Relaxed structures from a DFT study of an O vacancy near the interface of amorphous SiO2 on amorphous InGaZnO4 (model 2)

They can include metastable forms and reference structures, such as a clean host or a free molecule. Learned potentials proposed many of the starting structures, and made any amorphous part.

A reaction's end (Ga20H2In20O149Si35Zn20), relaxed in r2SCAN:
246
Lattice="11 0 0 0 11 0 0 0 26.7144" pbc="T T T"
In 8.352 5.63 0.016
In 0.07 9.049 0.004
O 3.59 9.056 0.133
O 7.015 1.359 0.175
Zn 9.063 1.075 0.256
O 7.249 3.87 0.545
Zn 10.76 3.498 0.586
O 6.76 6.859 0.743
H 10.174 7.505 0.684
Zn 5.921 0.101 1.027
O 6.876 9.436 0.989
O 9.76 10.447 1.042
Ga 2.586 10.515 1.097
Zn 2.683 7.583 1.226
O 9.531 2.427 1.736
Zn 2.358 2.549 1.747
O 3.941 6.246 1.691
O 4.251 0.025 1.821
O 1.476 9.171 1.775
O 1.029 4.051 1.994
O 1.637 0.838 2.133
O 9.072 5.496 2.059
Zn 10.562 6.867 2.215
Zn 10.582 0.765 2.444
In 8.429 9.356 2.514
In 7.895 3.406 2.616
In 5.703 6.642 2.589
O 1.367 6.853 2.907
H 9.915 8.396 2.901
O 3.522 3.373 2.964
In 2.767 5.282 3.169
O 6.559 2.03 3.398
O 8.891 0.079 3.549
O 7.37 7.628 3.507
Ga 4.568 10.243 3.503
O 6.737 5.051 3.632
Ga 1.573 8.597 3.622
O 3.498 8.754 3.7
In 0.057 3.69 3.789
Ga 8.461 5.996 3.844
O 6.388 10.213 3.768
Zn 4.778 2.429 4.02
Zn 1.919 0.839 4.249
O 0.195 1.705 4.227
O 9.115 4.04 4.362
O 4.397 6.253 4.417
O 3.855 0.635 4.488
Ga 7.309 0.743 4.519
O 9.991 6.662 4.566
O 0.902 10.049 4.596
Zn 10.088 0.214 5.142
O 1.541 4.667 5.08
Zn 6.833 8.669 5.17
Ga 5.705 5.15 5.324
Ga 3.674 7.724 5.44
O 1.746 7.799 5.529
O 4.557 3.648 5.622
O 8.616 1.392 5.734
O 4.979 9.039 5.952
Ga 2.751 3.637 6.138
O 8.281 9.586 6.079
O 6.157 0.978 6.246
In 0.222 6.345 6.175
O 6.585 6.74 6.159
O 2.373 1.811 6.301
In 9.029 3.295 6.44
O 7.03 4.247 6.4
Ga 1.06 9.501 6.443
In 4.256 0.116 6.521
O 10.97 0.002 6.912
O 3.913 6.707 7.031
O 9.513 5.306 7.206
Zn 7.854 0.433 7.338
Zn 6.131 2.722 7.269
Ga 7.696 5.815 7.34
O 2.653 9.909 7.264
Ga 0.885 1.5 7.419
O 10.896 3.045 7.421
Zn 5.501 7.764 7.5
O 10.848 8.348 7.451
Ga 9.022 8.859 7.559
O 2.78 4.133 7.901
O 8.012 2.318 8.162
O 1.037 6.111 8.205
Ga 2.938 5.968 8.371
O 8.176 7.432 8.362
O 4.398 0.638 8.59
Zn 10.986 4.507 8.709
O 8.357 10.146 8.781
Zn 3.317 2.523 8.867
O 5.375 3.083 9.005
O 1.649 1.44 9.097
O 7.155 5.272 9.084
O 5.385 8.761 9.057
Ga 0.635 7.845 9.231
In 3.505 9.737 9.172
O 2.546 7.769 9.555
Ga 8.575 2.725 9.838
O 4.138 5.771 9.814
Ga 8.694 6.192 9.813
Ga 5.623 4.66 9.928
O 0.48 9.598 10.04
Zn 9.811 10.593 10.024
O 9.937 1.527 10.179
O 9.463 4.404 10.18
O 10.307 7.088 10.242
In 7.018 8.96 10.285
In 5.254 1.356 10.428
Ga 0.673 2.004 10.524
O 3.665 2.652 10.849
O 1.02 3.829 10.827
O 7.326 2.168 11.114
Ga 3.674 7.101 11.13
O 3.474 10.611 11.062
O 7.861 7.14 11.18
O 6.08 10.635 11.306
O 8.713 9.752 11.521
Ga 2.718 3.931 11.657
In 1.552 10.13 11.744
O 5.877 4.752 11.761
Zn 10.557 4.69 11.92
O 5.282 7.875 11.866
O 0.897 1.116 12.104
O 2.962 5.701 12.239
In 9.645 7.961 12.246
O 2.69 8.283 12.283
In 7.619 0.409 12.44
Zn 6.904 3.404 12.68
In 6.673 6.429 12.768
In 4.389 9.659 12.75
O 10.762 6.316 12.859
Zn 1.452 7.055 13.171
O 0.293 9.075 13.306
O 2.586 3.428 13.43
O 6.18 1.842 13.491
O 8.071 4.749 13.528
O 10.333 3.473 13.605
O 8.988 0.733 13.844
O 8.152 7.591 13.831
O 2.437 10.504 13.801
In 0.945 2.113 13.894
O 5.605 10.476 14.189
In 3.463 5.088 14.258
O 5.278 6.225 14.416
Si 1.136 9.864 14.487
Si 9.167 4.108 14.57
Si 5.612 0.992 14.758
O 0.168 0.079 15.004
O 2.168 6.511 15.078
Si 9.526 10.993 15.14
O 4.154 1.538 15.225
O 8.962 9.508 15.336
O 8.29 3.038 15.423
Si 8.168 8.115 15.36
O 4.029 8.243 15.62
O 1.637 2.478 15.74
O 9.853 5.02 15.746
Si 5.3 7.24 15.715
O 6.605 8.146 15.818
O 1.438 8.924 15.76
O 6.597 1.153 16.051
Si 3.166 2.415 16.134
Si 2.522 7.772 16.052
O 3.878 3.989 16.154
O 9.192 0.799 16.492
Si 7.985 1.866 16.487
O 8.886 7.249 16.502
O 5.089 6.225 16.962
Si 9.405 5.842 17.073
Si 4.655 4.743 17.425
O 2.552 7.505 17.632
O 3.185 1.94 17.665
O 5.926 3.889 17.846
O 8.234 5.083 17.894
O 7.987 2.432 17.998
O 10.567 6.158 18.157
O 0.767 0.762 18.408
Si 7.408 3.841 18.504
O 3.65 4.815 18.662
Si 2.039 1.753 18.782
Si 2.588 7.9 19.201
O 1.417 3.167 19.256
O 9.895 9.747 19.262
O 3.002 9.437 19.462
Si 10.873 0.033 19.564
Si 10.87 6.524 19.714
O 1.144 7.508 19.786
O 2.915 1.064 19.963
O 3.664 7.026 20.013
O 7.381 3.87 20.112
Si 3.812 5.434 20.16
O 9.933 1.111 20.349
O 9.706 7.399 20.446
O 0.137 5.121 20.499
Si 2.576 10.591 20.529
Si 9.315 8.964 20.609
O 0.978 10.502 20.638
Si 1.274 3.969 20.656
O 5.267 5.22 20.754
O 2.665 4.72 21.037
O 7.724 9.019 20.967
Si 6.534 4.452 21.366
Si 9.407 0.568 21.795
O 0.999 2.84 21.78
O 9.839 9.957 21.842
O 7.785 0.508 21.9
O 3.212 10.469 21.98
O 7.417 5.495 22.195
Si 7.257 9.98 22.221
O 5.958 3.251 22.276
O 5.666 9.832 22.281
O 10.048 1.501 22.94
Si 4.438 10.583 23.001
Si 0.477 2.239 23.178
O 4.94 1.076 23.339
O 9.689 5.01 23.381
O 8.864 7.409 23.389
Si 8.315 5.88 23.482
Si 5.374 2.596 23.611
O 7.829 9.701 23.725
O 1.398 1.185 24.015
O 4.015 3.317 24.179
O 0.494 3.451 24.23
O 1.046 5.962 24.261
Si 8.896 8.676 24.4
O 3.95 9.894 24.365
Si 10.843 4.892 24.484
O 6.514 2.746 24.769
O 3.376 7.306 24.774
O 10.319 9.254 24.81
O 7.553 5.595 24.851
Si 2.188 6.349 25.352
Si 4.093 8.647 25.374
O 5.686 8.368 25.491
Si 1.231 1.24 25.643
Si 3.511 3.469 25.707
O 8.251 8.163 25.84
O 2.848 4.926 25.899
O 10.258 4.894 26.02
O 10.81 1.783 26.2
O 2.4 2.336 26.231
O 1.572 10.779 26.245
Si 6.393 2.806 26.387
O 1.447 7.17 26.512
Si 6.825 8.234 26.6
O 4.791 3.083 26.672

A reaction's end (Ga20H2In20O149Si35Zn20), relaxed in r2SCAN:
246
Lattice="11 0 0 0 11 0 0 0 26.7144" pbc="T T T"
O 6.876 1.26 0.074
O 3.549 9.04 0.124
Zn 8.947 0.93 0.253
O 7.165 3.758 0.544
H 10.405 7.131 0.495
Zn 10.603 3.357 0.592
O 6.758 6.806 0.702
Zn 5.699 0.009 0.8
H 9.822 7.479 0.83
O 6.682 9.375 0.887
O 9.644 10.249 1.024
Zn 2.689 7.547 1.223
Ga 2.52 10.535 1.155
O 9.387 2.254 1.675
O 3.996 6.233 1.683
O 4.173 0.038 1.831
Zn 2.195 2.604 1.754
O 1.389 9.165 1.75
O 0.773 4.064 2.046
O 9.056 5.416 1.966
O 1.524 0.859 2.12
Zn 10.909 5.931 2.429
Zn 10.507 0.769 2.533
In 8.173 9.461 2.462
In 7.892 3.375 2.647
In 5.75 6.704 2.583
O 1.529 6.821 2.835
O 3.427 3.341 2.942
In 2.949 5.303 3.292
O 6.538 2.034 3.441
O 7.527 7.672 3.433
Ga 4.569 10.234 3.502
O 8.898 0.03 3.553
O 6.781 5.101 3.616
Ga 1.561 8.548 3.626
O 3.482 8.76 3.673
O 6.402 10.205 3.744
Ga 8.53 5.99 3.78
Zn 4.73 2.417 3.981
In 0.16 3.588 4.059
Zn 1.904 0.771 4.285
O 0.171 1.595 4.314
O 9.135 4.036 4.344
O 10.183 6.607 4.315
O 4.492 6.317 4.432
O 3.846 0.621 4.483
Ga 7.29 0.766 4.567
O 0.861 9.991 4.593
O 1.653 4.701 5.136
Zn 10.013 0.043 5.227
Zn 6.902 8.663 5.193
Ga 5.774 5.165 5.32
O 1.78 7.777 5.503
Ga 3.705 7.762 5.463
O 4.59 3.672 5.563
O 8.636 1.378 5.749
O 5.031 9.062 5.921
O 8.433 9.541 6.011
O 6.654 6.778 6.137
Ga 2.829 3.635 6.195
In 0.249 6.343 6.164
O 6.181 0.97 6.268
O 2.41 1.81 6.322
O 7.043 4.263 6.422
In 4.265 0.133 6.535
In 9.042 3.305 6.453
Ga 1.089 9.48 6.458
O 3.956 6.719 7.034
O 0.011 10.977 6.95
O 9.538 5.348 7.121
O 2.704 9.857 7.245
Zn 6.149 2.737 7.293
Ga 7.733 5.843 7.347
Zn 7.876 0.482 7.396
Ga 0.901 1.501 7.424
O 10.933 3.066 7.407
O 10.885 8.318 7.447
Zn 5.541 7.779 7.499
Ga 9.067 8.861 7.57
O 2.844 4.135 7.948
O 8.039 2.351 8.173
O 1.08 6.105 8.229
Ga 2.985 5.985 8.389
O 8.204 7.449 8.383
O 4.409 0.644 8.603
Zn 0.094 4.48 8.755
O 8.383 10.16 8.758
Zn 3.344 2.503 8.898
O 5.411 3.076 9.035
O 5.422 8.789 9.045
O 1.663 1.437 9.103
O 7.199 5.273 9.086
Ga 0.673 7.829 9.244
In 3.527 9.735 9.181
O 2.587 7.764 9.57
O 4.197 5.79 9.819
Ga 8.731 6.192 9.83
Ga 8.604 2.739 9.857
Ga 5.665 4.664 9.938
O 0.523 9.596 10.029
Zn 9.848 10.581 10.011
O 9.954 1.52 10.172
O 9.502 4.408 10.184
O 10.337 7.094 10.261
In 7.036 8.945 10.302
In 5.274 1.345 10.454
Ga 0.688 1.991 10.533
O 1.037 3.824 10.818
O 3.679 2.636 10.873
O 7.362 2.17 11.132
Ga 3.707 7.101 11.14
O 3.501 10.613 11.074
O 7.89 7.128 11.198
O 6.11 10.626 11.33
O 8.747 9.748 11.508
Ga 2.734 3.926 11.661
O 5.9 4.746 11.776
In 1.577 10.124 11.75
Zn 10.578 4.685 11.935
O 5.315 7.875 11.869
O 0.9 1.106 12.114
O 2.982 5.697 12.234
In 9.667 7.957 12.258
O 2.719 8.28 12.3
In 7.668 0.411 12.428
Zn 6.909 3.392 12.7
In 6.694 6.422 12.781
In 4.417 9.658 12.755
O 10.781 6.307 12.878
Zn 1.471 7.052 13.167
O 0.308 9.075 13.31
O 2.581 3.432 13.435
O 6.197 1.818 13.498
O 10.339 3.46 13.615
O 8.074 4.739 13.556
O 8.168 7.593 13.845
O 2.446 10.51 13.812
O 8.995 0.714 13.875
In 0.957 2.102 13.903
O 5.599 10.455 14.224
In 3.478 5.087 14.254
O 5.287 6.231 14.424
Si 1.148 9.862 14.493
Si 9.175 4.091 14.583
Si 5.622 0.974 14.767
O 0.181 0.072 15.025
O 2.179 6.503 15.081
O 4.169 1.537 15.238
Si 9.541 10.976 15.168
O 8.302 3.019 15.44
Si 8.175 8.107 15.376
O 8.99 9.487 15.374
O 4.033 8.24 15.646
Si 5.308 7.243 15.725
O 1.647 2.467 15.752
O 9.861 5 15.764
O 6.612 8.152 15.828
O 1.444 8.917 15.765
O 6.605 1.133 16.063
Si 3.176 2.411 16.14
Si 2.524 7.763 16.055
O 3.885 3.985 16.153
O 9.203 0.783 16.519
Si 7.991 1.845 16.498
O 8.869 7.223 16.52
O 5.106 6.221 16.971
Si 9.399 5.819 17.083
Si 4.653 4.743 17.423
O 2.532 7.49 17.635
O 3.189 1.943 17.679
O 5.912 3.879 17.862
O 8.236 5.057 17.916
O 7.976 2.409 18.01
O 10.562 6.146 18.163
O 0.758 0.763 18.398
Si 7.397 3.818 18.51
O 3.623 4.827 18.64
Si 2.029 1.755 18.779
Si 2.56 7.905 19.194
O 9.868 9.749 19.242
O 1.397 3.168 19.25
O 2.973 9.444 19.448
Si 10.85 0.034 19.541
Si 10.851 6.528 19.714
O 1.116 7.524 19.79
O 2.885 1.064 19.978
O 3.631 7.035 20.02
O 7.358 3.831 20.121
Si 3.788 5.443 20.136
O 9.906 1.111 20.327
O 9.676 7.4 20.436
O 0.126 5.131 20.511
Si 2.542 10.585 20.524
Si 1.261 3.975 20.645
Si 9.284 8.965 20.585
O 0.943 10.501 20.628
O 5.255 5.237 20.701
O 7.691 9.025 20.947
O 2.657 4.717 21.026
Si 6.491 4.449 21.339
Si 9.382 0.566 21.769
O 0.983 2.85 21.775
O 9.806 9.954 21.824
O 7.762 0.514 21.891
O 3.164 10.427 21.981
O 7.374 5.503 22.155
Si 7.232 9.986 22.202
O 5.868 3.282 22.262
O 5.64 9.87 22.278
O 10.028 1.491 22.918
Si 4.393 10.594 22.991
Si 0.452 2.231 23.153
O 4.826 1.111 23.311
O 9.595 4.939 23.392
O 8.85 7.374 23.379
Si 8.253 5.862 23.454
Si 5.27 2.628 23.59
O 7.81 9.68 23.7
O 1.379 1.181 23.993
O 0.448 3.426 24.231
O 3.916 3.36 24.169
O 0.907 5.963 24.287
Si 8.867 8.647 24.378
O 3.953 9.905 24.376
Si 10.751 4.841 24.492
O 6.412 2.758 24.744
O 7.45 5.6 24.805
O 3.195 7.352 24.755
O 10.306 9.201 24.786
Si 2.049 6.371 25.361
O 5.595 8.214 25.419
Si 4.025 8.626 25.353
Si 1.186 1.263 25.615
Si 3.42 3.51 25.702
O 8.208 8.164 25.814
O 2.757 4.973 25.908
O 10.177 4.826 26.032
O 10.719 1.675 26.161
O 2.283 2.399 26.222
O 1.608 10.814 26.222
Si 6.285 2.74 26.362
O 1.302 7.194 26.543
Si 6.753 8.153 26.52
O 4.692 3.072 26.65
In 0.164 9.214 26.633
In 8.219 5.473 26.682

A reaction's end (Ga20H2In20O149Si35Zn20), relaxed in r2SCAN:
246
Lattice="11 0 0 0 11 0 0 0 26.7144" pbc="T T T"
In 0.126 9.03 0.04
Zn 8.977 0.9 0.218
O 6.976 1.197 0.223
O 3.549 9.078 0.169
Zn 10.592 3.344 0.5
O 7.163 3.758 0.501
O 6.795 6.856 0.725
H 10.192 7.551 0.922
O 7.064 9.404 1.134
O 9.837 10.392 1.075
Ga 2.602 10.573 1.119
Zn 2.798 7.672 1.37
Zn 0.128 6.169 1.474
Zn 6.143 0.101 1.589
O 9.409 2.287 1.624
Zn 2.178 2.689 1.696
O 4.063 6.288 1.714
O 1.464 9.214 1.758
O 0.798 4.18 1.867
O 9.085 5.334 1.913
O 4.255 10.981 1.892
O 1.602 0.917 2.089
Zn 10.569 0.861 2.436
In 7.846 3.317 2.551
In 5.829 6.696 2.591
In 8.774 9.216 2.566
O 1.45 6.806 2.827
O 3.4 3.406 2.925
O 6.482 1.889 3.262
In 2.924 5.375 3.264
H 10.342 8.509 3.308
O 8.866 0.045 3.545
O 7.615 7.582 3.511
O 6.751 5.051 3.582
Ga 1.248 8.581 3.571
Ga 4.432 10.196 3.587
Ga 8.599 5.886 3.68
O 3.31 8.752 3.7
O 6.291 10.194 3.743
Zn 4.712 2.419 3.908
In 0.038 3.983 3.856
Zn 1.879 0.939 4.19
O 0.201 1.913 4.173
O 8.99 3.888 4.278
O 10.267 6.115 4.417
O 4.478 6.359 4.432
O 3.792 0.681 4.491
Ga 7.271 0.689 4.512
O 0.877 10.18 4.597
Zn 10.132 0.368 5.087
O 1.659 4.74 5.107
Zn 6.81 8.663 5.125
Ga 5.753 5.175 5.277
Ga 3.561 7.809 5.394
O 4.577 3.678 5.507
O 1.598 7.861 5.485
O 8.574 1.392 5.706
O 4.916 9.101 5.87
Ga 2.809 3.67 6.136
O 8.222 9.571 6.079
O 6.124 0.995 6.231
In 0.237 6.365 6.215
O 6.562 6.785 6.163
O 2.396 1.859 6.355
In 8.995 3.319 6.389
O 7.011 4.283 6.408
Ga 1.003 9.577 6.424
In 4.19 0.191 6.52
O 10.93 0.083 6.91
O 3.792 6.825 6.997
O 9.477 5.36 7.177
O 2.612 9.926 7.249
Zn 7.838 0.447 7.315
Zn 6.132 2.733 7.259
Ga 0.867 1.566 7.418
O 10.875 3.112 7.37
Ga 7.661 5.856 7.353
Zn 5.425 7.828 7.43
O 10.805 8.388 7.452
Ga 8.975 8.882 7.567
O 2.842 4.188 7.891
O 8.012 2.342 8.133
O 1.008 6.123 8.228
Ga 2.921 6.018 8.369
O 8.141 7.462 8.396
O 4.359 0.661 8.59
Zn 10.921 4.537 8.699
O 8.324 10.181 8.775
Zn 3.297 2.559 8.866
O 5.372 3.094 8.993
O 5.356 8.789 9.017
O 1.616 1.503 9.1
O 7.147 5.276 9.089
Ga 0.603 7.875 9.232
In 3.473 9.752 9.155
O 2.514 7.787 9.556
Ga 8.547 2.742 9.82
O 4.15 5.823 9.788
Ga 8.673 6.208 9.825
Ga 5.602 4.673 9.922
O 0.459 9.629 10.029
Zn 9.784 10.612 10.014
O 9.907 1.546 10.179
O 9.447 4.418 10.175
O 10.284 7.111 10.248
In 6.984 8.956 10.264
In 5.235 1.367 10.414
Ga 0.638 2.026 10.536
O 3.667 2.689 10.842
O 0.997 3.843 10.848
O 3.448 10.625 11.049
O 7.304 2.179 11.098
Ga 3.661 7.115 11.123
O 7.839 7.149 11.19
O 6.056 10.643 11.289
O 8.687 9.757 11.503
Ga 2.694 3.936 11.665
In 1.531 10.142 11.739
O 5.858 4.762 11.757
Zn 10.537 4.699 11.931
O 5.269 7.891 11.85
O 0.875 1.127 12.108
O 2.954 5.708 12.228
In 9.619 7.975 12.25
O 2.674 8.292 12.275
In 7.601 0.414 12.419
Zn 6.884 3.411 12.67
In 4.371 9.674 12.732
In 6.65 6.437 12.769
O 10.738 6.328 12.86
Zn 1.434 7.06 13.152
O 0.277 9.085 13.295
O 2.566 3.435 13.436
O 6.174 1.843 13.481
O 8.051 4.746 13.535
O 10.315 3.471 13.607
O 8.958 0.703 13.842
O 8.131 7.59 13.837
O 2.422 10.511 13.796
In 0.93 2.115 13.904
O 5.581 10.48 14.178
In 3.451 5.095 14.254
O 5.26 6.237 14.417
Si 1.121 9.867 14.48
Si 9.148 4.103 14.574
Si 5.6 0.994 14.747
O 0.154 0.083 14.996
O 2.145 6.515 15.052
Si 9.512 10.974 15.137
O 4.148 1.558 15.213
O 8.977 9.479 15.35
O 8.282 3.026 15.428
Si 8.146 8.107 15.368
O 4.003 8.249 15.62
O 1.628 2.472 15.75
O 9.838 5.016 15.749
Si 5.279 7.255 15.715
O 6.58 8.169 15.813
O 1.416 8.924 15.753
O 6.585 1.138 16.041
Si 2.496 7.766 16.037
Si 3.159 2.42 16.135
O 3.852 4.003 16.157
O 9.179 0.779 16.487
Si 7.974 1.846 16.482
O 8.824 7.218 16.517
O 5.071 6.239 16.963
Si 9.399 5.831 17.083
Si 4.665 4.744 17.414
O 2.52 7.461 17.609
O 3.199 1.933 17.663
O 5.96 3.891 17.753
O 8.276 5.047 17.945
O 7.978 2.396 17.997
O 10.576 6.186 18.139
O 0.787 0.758 18.413
Si 7.403 3.809 18.491
O 3.716 4.776 18.694
Si 2.064 1.74 18.791
Si 2.595 7.878 19.17
O 1.451 3.156 19.267
O 9.911 9.742 19.264
O 2.99 9.425 19.392
Si 10.891 0.028 19.566
Si 10.879 6.519 19.704
O 1.17 7.479 19.796
O 2.941 1.037 19.966
O 3.698 7.026 19.971
O 7.297 3.807 20.091
Si 3.832 5.438 20.177
O 9.948 1.109 20.345
O 0.125 5.103 20.471
O 9.731 7.398 20.451
Si 2.597 10.552 20.501
Si 9.34 8.963 20.617
O 1 10.489 20.634
Si 1.279 3.974 20.653
O 5.259 5.235 20.843
O 2.653 4.755 21.035
O 7.755 9.003 20.995
Si 6.532 4.42 21.379
Si 9.412 0.571 21.789
O 1.006 2.86 21.791
O 9.866 9.966 21.841
O 7.79 0.493 21.901
O 3.263 10.344 21.927
O 7.509 5.437 22.133
O 5.974 3.234 22.318
Si 7.301 9.958 22.259
O 5.72 9.75 22.359
O 10.036 1.524 22.928
Si 4.446 10.499 22.994
Si 0.472 2.242 23.176
O 4.899 1.02 23.261
O 9.777 5.064 23.379
Si 8.356 5.861 23.439
O 8.84 7.409 23.373
Si 5.364 2.513 23.608
O 7.926 9.729 23.754
O 1.385 1.159 23.984
O 4.009 3.233 24.191
O 0.494 3.436 24.254
O 1.138 5.931 24.363
Si 8.943 8.645 24.416
O 3.926 9.824 24.354
Si 10.894 4.899 24.51
O 6.491 2.577 24.782
O 7.549 5.524 24.771
O 10.403 9.138 24.83
O 3.43 7.266 24.945
Si 2.275 6.26 25.483
Si 4.128 8.661 25.45
Si 1.19 1.185 25.611
O 5.731 8.49 25.611
Si 3.511 3.354 25.722
O 8.293 8.144 25.849
O 2.943 4.838 25.972
O 10.263 4.909 26.035
O 10.728 1.669 26.118
O 2.309 2.316 26.219
O 1.584 10.754 26.235
Si 6.35 2.612 26.4
O 4.749 2.878 26.684
In 8.238 5.517 26.672
O 1.485 6.963 26.708
Si 6.909 8.291 26.677

A reaction's end (Ga20H2In20O149Si35Zn20), relaxed in HSE06:
246
Lattice="11 0 0 0 11 0 0 0 26.7144" pbc="T T T"
O 6.852 1.247 0.062
O 3.542 9.044 0.091
Zn 8.94 0.914 0.237
H 10.405 7.111 0.411
O 7.154 3.741 0.542
Zn 10.588 3.351 0.59
O 6.772 6.798 0.694
H 9.816 7.454 0.743
Zn 5.676 10.972 0.758
O 6.681 9.356 0.881
O 9.629 10.227 1.008
Zn 2.699 7.554 1.21
Ga 2.509 10.544 1.15
O 9.362 2.24 1.658
O 4.015 6.259 1.705
O 1.391 9.168 1.737
O 4.169 0.015 1.821
Zn 2.194 2.624 1.768
O 9.058 5.419 1.948
O 1.53 0.87 2.114
O 0.749 4.049 2.051
Zn 10.927 5.929 2.416
Zn 10.499 0.791 2.537
In 8.17 9.463 2.452
In 7.897 3.367 2.649
In 5.774 6.699 2.578
O 1.547 6.828 2.837
O 3.437 3.373 2.938
In 2.975 5.328 3.307
O 7.535 7.679 3.421
O 8.899 0.013 3.549
O 6.547 2.046 3.457
Ga 4.569 10.248 3.503
O 6.796 5.109 3.614
Ga 1.577 8.554 3.624
O 3.488 8.775 3.686
O 6.399 10.209 3.743
Ga 8.545 5.991 3.753
Zn 4.731 2.432 3.983
In 0.175 3.604 4.077
Zn 1.902 0.766 4.274
O 0.178 1.612 4.302
O 9.145 4.029 4.326
O 10.191 6.596 4.307
O 4.512 6.333 4.439
O 3.849 0.628 4.491
Ga 7.287 0.76 4.564
O 0.874 9.991 4.592
O 1.675 4.711 5.136
Zn 10.024 0.057 5.225
Zn 6.906 8.663 5.195
Ga 5.795 5.176 5.318
O 1.791 7.795 5.506
Ga 3.717 7.773 5.468
O 4.607 3.695 5.562
O 8.627 1.372 5.739
O 5.037 9.069 5.933
O 8.42 9.552 6.035
In 0.27 6.36 6.142
Ga 2.851 3.654 6.2
O 6.659 6.773 6.151
O 6.176 0.972 6.277
O 2.431 1.833 6.341
In 9.031 3.294 6.424
O 7.062 4.267 6.423
In 4.266 0.145 6.545
Ga 1.107 9.494 6.462
O 0.04 10.996 6.937
O 3.943 6.748 7.049
O 9.553 5.34 7.115
Zn 6.165 2.744 7.301
Ga 7.747 5.839 7.35
O 2.715 9.875 7.263
Zn 7.877 0.47 7.388
Ga 0.914 1.522 7.424
O 10.916 3.062 7.366
Zn 5.538 7.782 7.507
O 10.897 8.341 7.453
Ga 9.077 8.862 7.576
O 2.872 4.157 7.946
O 8.052 2.346 8.172
O 1.073 6.119 8.222
Ga 2.976 5.999 8.398
O 8.226 7.439 8.369
O 4.408 0.649 8.617
Zn 10.967 4.542 8.644
O 8.39 10.152 8.767
Zn 3.333 2.529 8.921
O 5.424 3.091 9.044
O 1.646 1.486 9.113
O 7.189 5.298 9.087
O 5.437 8.796 9.057
In 3.548 9.731 9.189
Ga 0.665 7.84 9.253
O 2.576 7.773 9.581
O 4.189 5.805 9.832
Ga 8.711 6.217 9.841
Ga 8.608 2.74 9.857
Ga 5.659 4.684 9.942
Zn 9.839 10.59 10.032
O 0.507 9.597 10.057
O 9.953 1.529 10.196
O 9.498 4.421 10.164
O 10.317 7.115 10.262
In 7.036 8.98 10.31
In 5.291 1.369 10.437
Ga 0.682 2.004 10.559
O 3.714 2.656 10.889
O 1.045 3.801 10.919
O 7.367 2.179 11.137
O 3.482 10.582 11.078
Ga 3.688 7.096 11.162
O 7.868 7.159 11.201
O 6.104 10.656 11.314
O 8.725 9.759 11.523
Ga 2.744 3.908 11.708
O 5.928 4.769 11.773
In 1.567 10.119 11.762
Zn 10.581 4.691 11.942
O 5.288 7.881 11.894
O 0.909 1.102 12.133
O 2.993 5.684 12.263
In 9.648 7.97 12.263
O 2.697 8.271 12.31
In 7.646 0.422 12.437
Zn 6.907 3.403 12.708
In 6.678 6.443 12.787
In 4.39 9.655 12.758
O 10.759 6.326 12.864
Zn 1.449 7.058 13.194
O 0.297 9.073 13.317
O 6.201 1.822 13.508
O 2.614 3.428 13.482
O 10.336 3.448 13.63
O 8.071 4.726 13.592
O 2.431 10.497 13.816
O 8.946 0.656 13.906
In 0.965 2.116 13.907
O 8.15 7.595 13.85
O 5.573 10.465 14.203
In 3.474 5.102 14.281
O 5.282 6.235 14.438
Si 1.133 9.861 14.499
Si 9.174 4.07 14.603
Si 5.617 0.974 14.765
O 0.161 0.062 15.029
O 2.176 6.511 15.091
O 4.174 1.545 15.244
Si 9.527 10.941 15.189
Si 8.165 8.086 15.388
O 9.014 9.441 15.409
O 8.32 2.99 15.464
Si 5.303 7.244 15.737
O 4.03 8.238 15.659
O 1.649 2.446 15.756
O 9.871 4.974 15.778
O 6.602 8.156 15.836
O 1.44 8.918 15.768
O 6.599 1.113 16.06
Si 3.177 2.412 16.142
Si 2.52 7.769 16.064
O 3.877 3.989 16.166
O 9.182 0.743 16.54
Si 7.983 1.814 16.508
O 8.825 7.168 16.521
O 5.099 6.221 16.978
Si 9.403 5.792 17.093
Si 4.658 4.74 17.429
O 2.529 7.49 17.64
O 3.196 1.946 17.68
O 5.928 3.886 17.843
O 8.274 5.011 17.945
O 7.95 2.373 18.021
O 10.568 6.157 18.155
O 0.774 0.763 18.396
Si 7.397 3.792 18.515
O 3.646 4.82 18.658
Si 2.04 1.752 18.779
Si 2.566 7.9 19.197
O 9.886 9.75 19.224
O 1.411 3.161 19.258
O 2.98 9.437 19.445
Si 10.865 0.032 19.532
Si 10.857 6.529 19.706
O 1.126 7.514 19.792
O 2.899 1.056 19.97
O 3.638 7.034 20.019
O 7.333 3.814 20.122
Si 3.792 5.444 20.148
O 9.918 1.109 20.307
O 9.686 7.406 20.42
O 0.126 5.128 20.494
Si 2.552 10.581 20.515
Si 1.262 3.978 20.643
Si 9.294 8.97 20.56
O 0.955 10.501 20.618
O 5.248 5.24 20.735
O 7.702 9.03 20.914
O 2.65 4.727 21.027
Si 6.485 4.437 21.345
Si 9.386 0.566 21.744
O 0.981 2.862 21.777
O 9.81 9.957 21.797
O 7.77 0.513 21.861
O 3.179 10.424 21.968
O 7.378 5.483 22.156
Si 7.248 9.986 22.172
O 5.868 3.265 22.262
O 5.657 9.87 22.251
O 10.026 1.489 22.895
Si 4.411 10.582 22.971
Si 0.442 2.231 23.145
O 4.838 1.095 23.311
O 9.596 4.945 23.389
O 8.838 7.37 23.368
Si 8.252 5.858 23.451
Si 5.271 2.613 23.587
O 7.828 9.683 23.668
O 1.364 1.181 23.986
O 3.916 3.341 24.157
O 0.425 3.415 24.23
O 0.907 5.945 24.289
O 3.975 9.882 24.348
Si 8.864 8.643 24.362
Si 10.743 4.835 24.492
O 6.408 2.752 24.741
O 3.193 7.343 24.732
O 7.457 5.6 24.802
O 10.304 9.179 24.786
Si 2.055 6.363 25.349
Si 4.024 8.612 25.333
O 5.587 8.191 25.421
Si 1.178 1.27 25.607
Si 3.419 3.502 25.685
O 8.193 8.177 25.791
O 2.775 4.97 25.889
O 10.161 4.818 26.024
O 10.715 1.671 26.157
O 2.277 2.404 26.205
O 1.597 10.822 26.218
Si 6.275 2.727 26.357
O 1.317 7.186 26.53
Si 6.752 8.14 26.51
O 4.684 3.062 26.636
In 0.162 9.218 26.625
In 8.205 5.447 26.676
